Relaxed structures: amorphous Zn72Ga21Si7 oxide

A learned potential made each cell by melting and quenching, and DFT then relaxed it at 0 K.

A cell of the glass, with its volume free (Ga10O54Si3Zn33), relaxed in r2SCAN+rVV10:
100
Lattice="10.7016 0 0 0 10.7016 0 0 0 10.7016" pbc="T T T"
O 7.073 3.599 0.08
Zn 8.99 3.805 0.71
O 9.099 5.772 0.789
Ga 5.516 4.135 0.916
Zn 3.097 8.873 0.876
Zn 7.125 1.734 1.002
Zn 0.478 6.407 0.993
O 7.188 7.938 1.242
Ga 3.544 1.667 1.297
O 2.111 2.808 1.502
O 6.111 0.144 1.663
O 1.525 8.014 1.759
O 8.827 10.339 1.771
O 5.047 2.646 1.866
Ga 7.724 6.327 1.905
Zn 4.65 6.819 1.95
O 8.748 2.304 2.038
O 2.985 0.102 2.054
O 6.05 5.451 2.058
O 4.538 8.664 2.235
Ga 7.161 9.463 2.264
Si 9.238 0.91 2.754
O 0.571 5.564 2.812
O 3.203 5.977 2.869
Zn 1.233 9.778 2.906
O 0.15 0.748 3.03
Zn 2.089 4.076 3.027
Ga 4.191 10.078 3.348
Ga 1.662 6.989 3.446
O 8.191 6.064 3.636
Zn 5.073 2.298 3.804
O 7.227 8.947 4.01
O 0.512 8.356 4.088
O 8.52 0.918 4.239
Zn 10.057 5.114 4.222
O 3.635 3.516 4.315
O 5.214 0.468 4.372
Zn 0.631 1.806 4.522
Zn 3.974 5.419 4.537
O 2.738 9.718 4.474
O 0.831 3.634 4.618
Zn 7.107 4.798 4.62
Zn 8.232 7.607 4.893
O 6.43 3.03 5.011
Zn 6.965 10.572 5.03
O 2.285 6.249 5.349
Zn 8.283 2.405 5.497
O 8.831 4.234 5.469
O 5.526 5.617 5.694
O 9.884 6.708 5.706
Ga 0.041 8.315 5.839
Zn 1.811 4.457 6.078
Ga 2.311 10.217 6.142
O 0.988 0.902 6.217
Zn 4.981 3.368 6.255
O 9.403 9.449 6.36
O 7.291 7.295 6.685
O 4.683 7.98 6.696
Si 5.775 6.784 6.823
Zn 2.86 7.342 6.815
Zn 9.322 5.411 6.939
O 1.479 8.726 6.999
O 6.805 10.474 6.965
O 3.29 3.57 7.151
Zn 10.02 0.336 7.329
O 8.907 1.952 7.327
Zn 2.105 2.075 7.271
O 3.426 0.303 7.376
Zn 5.027 9.851 7.472
O 0.495 4.581 7.635
Zn 7.97 8.97 7.597
O 5.864 2.818 8.002
Zn 7.161 1.318 8.137
O 5.58 6.029 8.32
Zn 9.813 3.252 8.435
O 2.963 6.251 8.541
O 8.574 4.996 8.634
Zn 6.913 4.136 8.862
Zn 4.081 2.847 8.957
Ga 1.216 5.655 8.956
Zn 0.766 8.876 9.128
O 10.354 10.403 9.106
O 2.038 2.188 9.219
O 5.267 9.345 9.281
Zn 2.799 0.315 9.355
Si 4.315 5.982 9.422
O 8.143 8.383 9.423
O 0.165 7.079 9.461
Zn 8.955 6.653 9.666
O 2.421 9.312 9.906
O 7.447 0.779 9.97
O 4.407 4.478 10.104
Zn 6.33 8.091 10.182
O 4.236 1.359 10.293
O 10.159 2.857 10.26
Zn 8.883 10.211 10.285
Zn 5.65 0.012 10.467
Ga 1.222 3.117 10.624
O 1.411 4.968 10.625
O 4.664 6.981 10.625

A cell of the glass, with its volume free (Ga10O55Si3Zn34), relaxed in r2SCAN+rVV10:
102
Lattice="10.9675 0 0 0 10.9675 0 0 0 10.9675" pbc="T T T"
O 0.158 0.701 0.301
O 5.665 1.403 0.416
O 8.409 10.092 0.922
O 9.599 6.628 0.955
Zn 6.13 3.267 1.144
O 4.385 4.327 1.088
Zn 7.222 0.645 1.312
Zn 1.587 1.516 1.388
O 0.242 8.885 1.47
Ga 2.05 9.393 1.47
O 8.194 2.265 1.574
O 6.161 7.509 1.649
Zn 10.131 10.67 1.693
Zn 7.886 6.429 1.811
Zn 4.502 0.817 1.918
O 6.969 4.823 2.075
Zn 5.194 5.853 2.089
Zn 7.493 8.92 2.12
O 2.709 0.026 2.25
O 3.152 8.15 2.204
O 6.052 10.467 2.505
Zn 4.904 8.675 2.628
Zn 10.384 7.565 2.661
Zn 3.49 3.706 2.799
Zn 8.401 3.739 2.778
O 5.103 2.469 2.869
O 1.96 2.574 2.933
O 8.55 7.758 3.31
O 3.849 5.507 3.5
Zn 2.506 6.936 3.548
O 10.644 10.947 3.485
O 9.933 3.89 3.85
Zn 1.547 0.522 3.945
O 0.625 6.829 3.864
Zn 0.78 3.282 4.282
O 5.699 8.808 4.424
Ga 6.474 10.507 4.37
Ga 5.814 2.659 4.538
O 7.247 3.891 4.726
O 8.228 10.298 4.757
Ga 9.793 0.54 5.076
O 5.573 0.918 5.113
Zn 8.438 8.356 5.12
O 0.474 1.653 5.296
Ga 9.003 3.657 5.441
O 1.541 4.643 5.404
Ga 0.26 5.931 5.446
Zn 3.341 5.283 5.491
O 3.223 7.444 5.461
O 2.28 10.505 5.52
O 4.732 3.742 5.566
O 8.704 1.922 5.887
Ga 4.885 8.063 5.887
Zn 3.972 0.325 6.034
Zn 6.29 5.079 5.974
Zn 1.871 8.736 6.141
O 9.698 5.15 6.282
O 6.078 6.862 6.555
O 0.518 7.354 6.633
Zn 1.152 0.791 6.848
O 8.775 7.96 6.938
O 4.956 9.633 6.94
O 10.063 10.85 6.854
O 3.38 1.749 7.161
Ga 4.45 3.272 7.388
O 3.678 5.02 7.463
Zn 10.299 9.07 7.508
Zn 8.451 1.01 7.568
O 6.4 4.024 7.67
O 6.371 0.778 7.848
Zn 9.523 6.266 7.837
Zn 7.136 7.635 8.011
O 1.411 9.311 8.125
Si 5.688 10.336 8.242
Zn 1.356 7.248 8.437
O 3.348 7.392 8.52
O 1.216 1 8.75
Si 3.806 5.875 8.835
O 7.851 5.981 8.898
O 6.804 9.327 8.91
Zn 3.234 1.268 9.12
Si 6.683 4.848 9.065
Zn 3.196 9.187 9.135
O 4.515 2.886 9.257
O 4.434 10.633 9.254
O 5.33 5.74 9.428
O 10.754 6.688 9.352
O 8.31 1.184 9.51
O 10.05 9.495 9.525
Zn 6.27 1.871 9.552
Ga 0.68 10.48 9.75
O 2.721 5.275 9.884
Zn 8.295 10.254 9.919
Zn 0.587 2.368 9.954
O 10.238 3.624 10.133
O 7.051 3.751 10.213
Ga 3.51 3.774 10.586
O 2.118 9.672 10.642
Zn 8.754 2.627 10.735
Zn 10.188 5.352 10.655
O 2.396 2.336 10.779
Zn 10.358 8.069 10.795

A cell of the glass, with its volume free (Ga10O54Si3Zn33), relaxed in r2SCAN+rVV10:
100
Lattice="10.7797 0 0 0 10.7797 0 0 0 10.7797" pbc="T T T"
Si 0.835 5.029 0.053
Ga 6.277 5.552 0.16
O 5.692 0.8 0.284
Ga 8.744 1.733 0.254
O 1.667 6.401 0.263
O 2.297 0.942 0.747
Ga 5.908 2.542 0.77
Ga 6.901 10.22 0.776
Ga 1.064 2.381 1.038
O 7.988 5.665 1.043
O 10.289 1.469 1.182
Zn 8.687 7.594 1.204
O 0.029 4.484 1.392
O 7.63 2.686 1.463
O 3.67 8.491 1.453
O 6.873 8.5 1.506
O 5.176 5.807 1.569
Zn 2.261 7.131 1.958
O 4.734 2.736 2.151
Zn 5.302 7.633 2.166
Zn 3.515 1.319 2.279
Zn 9.539 10.749 2.312
O 9.434 8.706 2.538
O 7.513 0.091 2.577
Zn 4.158 4.493 2.582
O 1.567 2.646 2.807
Zn 8.124 5.109 2.907
O 2.426 5.369 2.895
Ga 0.838 4.386 3.216
Zn 7.149 1.834 3.341
Zn 7.646 8.988 3.497
Zn 3.363 9.127 3.454
O 1.802 8.03 3.607
O 3.067 0.236 3.762
Zn 0.149 8.912 3.796
O 9.941 5.013 3.871
O 7.615 6.812 3.93
O 10.511 0.018 3.965
Zn 1.198 1.109 3.985
O 5.005 8.17 4.033
O 7.618 3.636 4.214
O 4.746 4.778 4.508
Zn 5.854 6.34 4.58
Zn 2.926 5.576 4.814
O 5.952 1.628 4.937
O 1.45 4.156 5.067
Zn 9.206 6.693 5.089
Ga 9.122 3.984 5.267
Zn 5.907 3.507 5.392
O 10.282 8.16 5.526
O 7.394 9.705 5.459
Zn 3.301 0.322 5.686
Zn 5.727 8.63 5.803
O 10.166 2.662 5.917
O 1.719 1.603 5.978
Ga 6.448 0.41 6.189
Si 0.957 3.057 6.157
O 2.744 6.669 6.297
Zn 1.302 7.993 6.261
O 8.881 5.323 6.499
O 5.782 6.853 6.514
Zn 9.001 9.261 6.574
O 2.076 9.774 6.608
O 4.822 10.224 6.592
Zn 0.741 0.271 7.309
O 6.446 3.92 7.322
Zn 7.236 5.876 7.38
O 1.25 3.681 7.613
Zn 1.829 5.51 7.669
Zn 4.282 6.593 7.653
O 8.244 7.716 7.663
O 6.889 0.945 7.871
Zn 3.472 9.394 7.852
O 9.882 10.335 7.852
O 0.83 7.146 8.071
Zn 7.708 2.612 8.16
O 3.649 4.941 8.42
O 4.203 2.123 8.538
Ga 5.003 3.753 8.539
Zn 9.812 6.835 8.562
Zn 2.393 2.74 8.877
O 3.607 7.839 8.968
Zn 5.333 0.578 9.103
O 1.358 1.069 9.07
Ga 7.368 8.101 9.261
O 6.561 6.404 9.353
O 8.78 2.924 9.649
O 3.528 10.389 9.6
O 10.451 5.299 9.725
Zn 1.745 7.788 9.652
Zn 9.918 9.784 9.684
O 6.157 9.369 9.783
Si 2.057 0.072 10.145
O 9.056 8.01 10.128
O 5.874 3.848 10.24
O 1.078 9.541 10.292
Zn 4.408 8.757 10.497
O 1.728 3.646 10.564
Zn 8.994 4.489 10.715
O 8.512 10.719 10.738

A cell of the glass, with its volume free (Ga8O52Si4Zn32), relaxed in r2SCAN+rVV10:
96
Lattice="10.4401 0 0 0 10.4401 0 0 0 10.4401" pbc="T T T"
Zn 1.281 1.82 0.135
O 5.52 3.743 0.176
Zn 5.686 8.146 0.367
Si 9.16 3.053 0.466
O 1.892 8.948 0.494
O 3.098 1.416 0.633
Zn 5.372 5.545 0.628
O 9.962 1.749 1.002
O 1.799 3.657 1.143
O 3.688 6.353 1.142
O 7.445 8.753 1.221
Zn 3.461 10.055 1.23
O 6.424 0.991 1.318
Si 8.13 7.26 1.28
Zn 6.487 2.906 1.612
O 8.344 3.8 1.651
O 6.912 6.275 1.777
Zn 0.675 8.283 1.875
Zn 2.202 5.244 2.037
O 4.72 8.699 2.004
O 9.433 7.214 2.243
Zn 2.583 2.236 2.438
Zn 6.409 9.818 2.501
Zn 9.662 1.129 2.795
O 1.872 6.973 2.944
Ga 3.744 7.433 2.974
O 3.068 0.285 3.116
O 10.275 9.689 3.057
O 5.471 3.405 3.263
O 0.919 1.909 3.505
O 2.875 4.003 3.601
Zn 8.833 3.998 3.579
O 4.71 5.929 3.683
Zn 6.633 6.385 3.779
Zn 9.037 8.405 3.843
O 8.374 2.051 3.886
Zn 1.358 0.055 4.016
Si 4.399 4.351 4.062
O 5.925 0.085 4.188
Zn 6.365 1.934 4.156
O 7.227 8.093 4.433
O 10.382 4.802 4.489
Ga 4.148 10.193 4.552
Zn 1.177 3.347 4.687
Zn 1.131 6.389 4.65
O 3.672 8.394 4.661
O 7.668 5.102 4.82
O 10.125 7.609 5.345
Zn 8.424 1.407 5.736
O 4.567 4.14 5.658
O 3.691 1.082 5.786
Zn 9.135 5.872 5.843
O 1.047 10.345 5.927
O 6.656 2.29 6.057
Zn 6.508 4.212 6.118
Ga 6.954 8.794 6.133
O 8.507 9.916 6.136
O 2.234 6.036 6.247
Zn 3.718 7.304 6.279
Ga 10.184 9.15 6.403
O 1.594 2.904 6.558
O 5.453 6.705 6.672
Ga 2.136 1.127 6.844
Zn 5.303 1.264 6.89
Zn 3.069 4.315 6.89
O 5.477 9.656 6.872
O 9.191 2.256 7.233
Zn 10.429 3.641 7.439
O 10.045 5.498 7.493
O 7.596 7.602 7.546
Zn 1.208 6.823 7.737
O 6.974 4.967 7.9
Si 6.394 6.511 7.958
O 0.087 8.544 8.132
O 3.137 7.942 8.243
Ga 4.228 9.44 8.244
O 2.892 0.287 8.306
Ga 9.134 1.237 8.734
O 3.184 3.795 8.703
O 5.621 1.751 8.764
Zn 8.676 8.511 8.937
O 0.491 1.002 8.992
Zn 6.606 3.469 8.995
O 7.992 10.284 9.114
Zn 1.378 9.693 9.175
Zn 9.755 5.747 9.424
O 5.768 6.767 9.443
O 1.247 6.25 9.64
O 8.06 2.415 9.84
Zn 4.082 2.507 9.821
Zn 1.847 4.444 9.841
O 10.113 3.904 9.883
O 5.078 9.708 9.865
Ga 6.477 0.557 9.97
Zn 2.8 7.314 10.133
O 8.597 7.004 10.175

A cell of the glass, with its volume free (Ga10O54Si3Zn33), relaxed in r2SCAN+rVV10:
100
Lattice="10.7398 0 0 0 10.7398 0 0 0 10.7398" pbc="T T T"
Zn 4.839 7.75 0.126
O 0.056 9.224 0.162
O 6.1 9.156 0.331
Ga 2.514 6.157 0.361
Ga 1.956 9.204 0.45
Zn 4.878 4.173 0.773
Zn 7.956 4.272 0.835
O 4.325 6.023 1.017
Zn 8.974 0.573 1.259
O 0.022 1.138 1.286
Zn 6.004 1.263 1.29
Zn 10.66 3.087 1.482
O 6.414 3.202 1.505
O 3.38 3.358 1.937
Zn 10.403 6.102 1.933
O 1.598 6.153 1.91
Zn 6.767 9.087 2.102
O 7.447 0.283 2.276
O 1.991 9.4 2.254
O 4.432 0.868 2.399
O 8.922 4.912 2.401
Zn 0.861 0.11 2.737
O 5.059 8.46 2.908
Si 3.481 2.081 2.954
Zn 2.274 4.681 2.96
Zn 4.54 6.606 2.959
O 0.605 3.744 3.066
Zn 3.626 9.768 3.113
Zn 6.014 3.647 3.384
O 2.124 1.44 3.538
O 10.527 7.289 3.493
O 5.841 5.473 3.727
O 7.774 8.647 3.682
Zn 8.369 10.67 4.126
O 10.246 0.527 4.157
Ga 8.879 4.413 4.154
O 2.995 6.149 4.19
O 4.359 2.699 4.253
Zn 0.509 2.328 4.438
Ga 1.415 7.17 4.351
Ga 9.073 7.67 4.525
O 7.507 3.134 4.555
Zn 5.912 8.914 4.735
Zn 5.234 1.016 4.793
O 4.173 10.139 4.948
O 1.766 8.823 5.033
O 8.519 6.006 5.183
O 6.812 10.732 5.242
O 9.983 3.607 5.378
Zn 6.499 6.002 5.406
Zn 0.295 10.037 5.487
O 9.508 8.908 5.827
O 0.99 6.22 6.018
O 5.476 7.505 6.031
Zn 3.643 6.438 6.064
O 1.704 3.006 6.177
Ga 7.106 2.976 6.35
Zn 3.78 3.123 6.286
Ga 3.051 9.611 6.345
Ga 0.533 4.476 6.391
O 5.462 2.089 6.63
O 1.6 0.008 6.747
O 6.84 4.729 6.926
Zn 6.201 0.235 7.096
O 3.889 4.869 7.184
Zn 8.711 5.384 7.16
O 3.045 7.913 7.259
Ga 1.543 1.647 7.53
Zn 1.181 7.547 7.473
Zn 8.728 8.775 7.525
O 4.434 10.162 7.683
Zn 5.189 8.363 7.786
O 7.693 2.19 7.925
O 10.274 4.66 7.922
O 8.049 6.974 7.951
O 7.103 9.633 8.144
O 3.167 2.1 8.277
Zn 5.52 5.274 8.282
O 10.475 8.182 8.513
O 0.177 1.676 8.707
Zn 6.029 2.445 8.918
Zn 3.151 3.917 8.905
Zn 3.851 0.468 9.245
Zn 9.133 2.183 9.174
O 5.816 7.112 9.187
Si 7.476 6.906 9.463
O 5.026 3.908 9.597
Zn 10.7 4.821 9.765
O 1.925 4.889 9.925
Ga 7.007 10.255 9.884
O 5.669 0.913 10.059
Si 10.071 8.013 10.09
O 8.539 0.49 10.152
Zn 0.528 0.578 10.205
O 7.541 5.5 10.184
O 8.402 8.099 10.208
O 2.367 0.005 10.312
O 2.902 7.845 10.423
O 9.584 3.459 10.682
O 10.455 6.563 10.704

A cell of the glass, with its volume free (Ga10O54Si3Zn33), relaxed in r2SCAN+rVV10:
100
Lattice="10.6343 0 0 0 10.6343 0 0 0 10.6343" pbc="T T T"
O 3.018 5.591 0.108
Zn 3.937 7.335 0.291
Zn 10.437 1.1 0.534
O 5.739 6.522 0.507
O 8.432 7.171 0.498
O 5.989 9.491 0.729
Zn 2.044 9.739 0.722
O 5.031 3.304 0.863
O 8.364 0.918 0.963
Ga 6.847 7.922 1.065
Zn 8.043 2.811 1.217
O 0.08 5.388 1.281
Zn 3.408 4.327 1.551
O 3.428 0.616 1.747
Zn 5.911 4.959 1.673
O 3.146 8.368 1.671
O 10.008 2.814 1.868
O 0.692 0.037 2.004
O 1.847 3.379 1.979
Zn 4.893 1.882 2.149
Si 0.394 4.076 2.174
Zn 9.188 7.243 2.229
O 7.404 4.123 2.431
Zn 4.584 9.757 2.352
Zn 7.643 10.422 2.441
Zn 2.066 1.489 2.726
O 7.517 8.433 2.754
O 5.987 0.52 3.003
O 4.437 5.335 2.967
O 0.079 7.884 3.109
Zn 3.201 7.273 3.281
Ga 0.109 9.683 3.434
Zn 9.706 1.773 3.512
O 0.128 4.604 3.692
O 9.114 10.614 3.843
Ga 8.06 4.623 4.039
O 4.372 8.675 3.987
O 4.405 2.511 4.072
O 8.739 6.322 4.053
O 0.964 1.817 4.332
Ga 0.249 6.413 4.275
O 2.101 6.283 4.385
Ga 4.747 4.263 4.46
Zn 7.529 7.828 4.631
O 8.906 3.103 4.737
Zn 5.494 1.029 4.795
O 0.979 9.635 5.07
O 6.526 4.559 5.192
Zn 0.118 3.44 5.326
Si 4.696 8.696 5.574
Zn 8.58 0.182 5.801
Ga 1.196 0.683 5.809
O 5.945 7.616 5.766
O 5.104 10.196 6.031
O 7.021 1.332 6.067
O 4.017 4.677 6.134
O 0.059 6.628 6.119
O 8.493 8.841 6.129
Zn 7.576 3.113 6.246
Zn 2.215 5.813 6.239
Zn 10.52 8.55 6.298
O 3.431 8.161 6.43
O 10.192 0.856 6.716
Zn 2.974 3.085 6.722
O 1.206 4.033 6.687
Zn 5.72 5.754 6.688
O 2.525 1.229 6.923
O 8.645 4.125 7.454
Zn 9.716 5.785 7.539
Zn 6.012 0.536 7.55
Ga 7.662 8.203 7.724
O 6.932 6.543 7.974
O 0.922 8.887 8.005
O 2.576 6.25 8.145
Ga 2.665 8.122 8.065
Zn 0.121 0.69 8.519
O 9.333 7.65 8.491
Zn 0.785 3.644 8.61
O 6.814 9.6 8.59
O 2.693 3.271 8.845
O 5.253 4.45 8.764
O 4.717 0.969 9.013
Zn 2.834 1.246 8.964
O 7.21 1.805 8.982
Ga 8.534 3.076 8.95
Ga 3.504 4.912 9.05
O 10.626 5.304 9.204
Si 10.426 8.62 9.24
O 10.161 2.369 9.467
O 3.577 8.67 9.535
O 9.632 10.01 9.549
Zn 6.615 5.584 9.577
Zn 5.496 2.663 9.671
Zn 5.08 9.82 9.705
Zn 7.807 0.098 9.904
O 1.447 0.48 10.003
O 7.879 4.179 10.336
Zn 9.253 5.542 10.544
Zn 1.205 6.248 10.456
O 0.663 8.091 10.49
